Relaxed surfaces of NiRhSn4 (P4/mmm)

Miller indices refer to the conventional cell with roughly a = 4.4 Å, c = 6.3 Å. A slab's termination, or an adsorbate's site, needn't be the most stable one. Unless it was free, the lattice is the bulk crystal's, which may come from another functional.

A (101) slab (2 Ni, 2 Rh and 8 Sn atoms), relaxed in RPBE:
12
Lattice="4.5262 0 0 0 7.8527 0 0 0 19.9256" pbc="T T F"
Sn 2.263 3.977 7.213
Sn 0 7.83 7.24
Rh 2.263 1.318 8.162
Ni 0 5.254 8.228
Sn 0 2.673 8.978
Sn 2.263 6.525 9.019
Sn 2.263 1.354 10.907
Sn 0 5.205 10.947
Ni 0 2.625 11.698
Rh 2.263 6.561 11.764
Sn 0 0.049 12.685
Sn 2.263 3.902 12.712

A (101) slab with C added as an adsorbate (1 C, 4 Ni, 4 Rh and 16 Sn atoms), relaxed in RPBE with the first 12 atoms held:
25
Lattice="-9.0525 0 0 -4.5262 -7.8527 0 0 0 19.9256" pbc="T T F"
Sn -6.789 -3.875 5.963
Sn -2.263 -3.875 5.963
Sn -9.052 -0.023 5.99
Sn -4.526 -0.023 5.99
Rh -11.316 -6.535 6.912
Rh -6.789 -6.535 6.912
Ni -9.052 -2.599 6.978
Ni -4.526 -2.599 6.978
Sn -9.052 -5.179 7.728
Sn -4.526 -5.179 7.728
Sn -6.789 -1.328 7.769
Sn -2.263 -1.328 7.769
Sn -9.052 -2.843 9.559
Sn -11.365 -6.38 9.692
Sn -6.74 -6.38 9.692
Sn -4.526 -2.353 9.77
Ni -4.526 -4.885 10.396
Ni -9.052 -5.264 10.459
Rh -7.172 -1.123 10.587
Rh -1.88 -1.123 10.587
C -9.052 -0.932 10.91
Sn -6.811 -3.814 11.506
Sn -2.241 -3.814 11.506
Sn -9.052 -7.708 11.56
Sn -4.526 -6.886 12.138

A (101) slab with C added as an adsorbate (1 C, 4 Ni, 4 Rh and 16 Sn atoms), relaxed in RPBE with the first 12 atoms held:
25
Lattice="-9.0525 0 0 -4.5262 -7.8527 0 0 0 19.9256" pbc="T T F"
Sn -6.789 -3.875 5.963
Sn -2.263 -3.875 5.963
Sn -9.052 -0.023 5.99
Sn -4.526 -0.023 5.99
Rh -11.316 -6.535 6.912
Rh -6.789 -6.535 6.912
Ni -9.052 -2.599 6.978
Ni -4.526 -2.599 6.978
Sn -9.052 -5.179 7.728
Sn -4.526 -5.179 7.728
Sn -6.789 -1.328 7.769
Sn -2.263 -1.328 7.769
Sn -4.679 -2.536 9.544
Sn -6.58 -6.634 9.713
Sn -11.193 -6.512 9.696
Sn -8.962 -2.764 9.728
Ni -8.76 -5.387 10.415
Rh -6.808 -1.28 10.524
Ni -4.153 -4.946 10.555
Rh -2.286 -1.745 10.609
C -3.104 -3.479 10.916
Sn -6.648 -3.966 11.515
Sn -4.429 -0.054 11.484
Sn -9.041 -0.078 11.554
Sn -10.518 -4.367 12.147

A (101) slab (4 Ni, 4 Rh and 16 Sn atoms), relaxed in RPBE with the first 12 atoms held:
24
Lattice="-9.0525 0 0 -4.5262 -7.8527 0 0 0 19.9256" pbc="T T F"
Sn -6.789 -3.875 5.963
Sn -2.263 -3.875 5.963
Sn -9.052 -0.023 5.99
Sn -4.526 -0.023 5.99
Rh -11.316 -6.535 6.912
Rh -6.789 -6.535 6.912
Ni -9.052 -2.599 6.978
Ni -4.526 -2.599 6.978
Sn -9.052 -5.179 7.728
Sn -4.526 -5.179 7.728
Sn -6.789 -1.328 7.769
Sn -2.263 -1.328 7.769
Sn -11.316 -6.502 9.664
Sn -6.789 -6.502 9.664
Sn -9.052 -2.66 9.702
Sn -4.526 -2.657 9.703
Ni -9.052 -5.237 10.454
Ni -4.526 -5.238 10.454
Rh -6.791 -1.301 10.514
Rh -2.261 -1.301 10.514
Sn -9.052 -7.806 11.457
Sn -4.526 -7.806 11.46
Sn -11.316 -3.961 11.493
Sn -6.789 -3.961 11.493

A (101) slab with CH3 added as an adsorbate (1 C, 3 H, 4 Ni, 4 Rh and 16 Sn atoms), relaxed in RPBE with the first 12 atoms held:
28
Lattice="-9.0525 0 0 -4.5262 -7.8527 0 0 0 19.9256" pbc="T T F"
Sn -6.789 -3.875 5.963
Sn -2.263 -3.875 5.963
Sn -9.052 -0.023 5.99
Sn -4.526 -0.023 5.99
Rh -11.316 -6.535 6.912
Rh -6.789 -6.535 6.912
Ni -9.052 -2.599 6.978
Ni -4.526 -2.599 6.978
Sn -9.052 -5.179 7.728
Sn -4.526 -5.179 7.728
Sn -6.789 -1.328 7.769
Sn -2.263 -1.328 7.769
Sn -11.301 -6.49 9.68
Sn -6.804 -6.49 9.68
Sn -9.052 -2.664 9.722
Sn -4.526 -2.647 9.7
Ni -4.526 -5.216 10.431
Ni -9.052 -5.233 10.455
Rh -6.79 -1.297 10.491
Rh -2.262 -1.297 10.491
Sn -9.052 -7.805 11.481
Sn -4.526 -7.797 11.476
Sn -11.322 -3.952 11.507
Sn -6.783 -3.952 11.507
C -4.526 -7.664 13.694
H -12.679 -7.125 14.014
H -5.426 -7.125 14.014
H -9.052 -0.83 14.101

A (101) slab with CH3 added as an adsorbate (1 C, 3 H, 4 Ni, 4 Rh and 16 Sn atoms), relaxed in RPBE with the first 12 atoms held:
28
Lattice="-9.0525 0 0 -4.5262 -7.8527 0 0 0 19.9256" pbc="T T F"
Sn -6.789 -3.875 5.963
Sn -2.263 -3.875 5.963
Sn -9.052 -0.023 5.99
Sn -4.526 -0.023 5.99
Rh -11.316 -6.535 6.912
Rh -6.789 -6.535 6.912
Ni -9.052 -2.599 6.978
Ni -4.526 -2.599 6.978
Sn -9.052 -5.179 7.728
Sn -4.526 -5.179 7.728
Sn -6.789 -1.328 7.769
Sn -2.263 -1.328 7.769
Sn -11.316 -6.499 9.592
Sn -6.789 -6.535 9.68
Sn -9.097 -2.62 9.726
Sn -4.482 -2.62 9.726
Ni -9.053 -5.221 10.423
Ni -4.526 -5.221 10.423
Rh -6.79 -1.29 10.491
Rh -2.263 -1.311 10.801
Sn -13.488 -7.726 11.463
Sn -9.143 -7.726 11.463
Sn -11.316 -4.081 11.504
Sn -6.789 -3.949 11.464
C -2.264 -1.312 13.03
H -3.153 -1.826 13.423
H -1.376 -1.825 13.424
H -2.265 -0.288 13.431
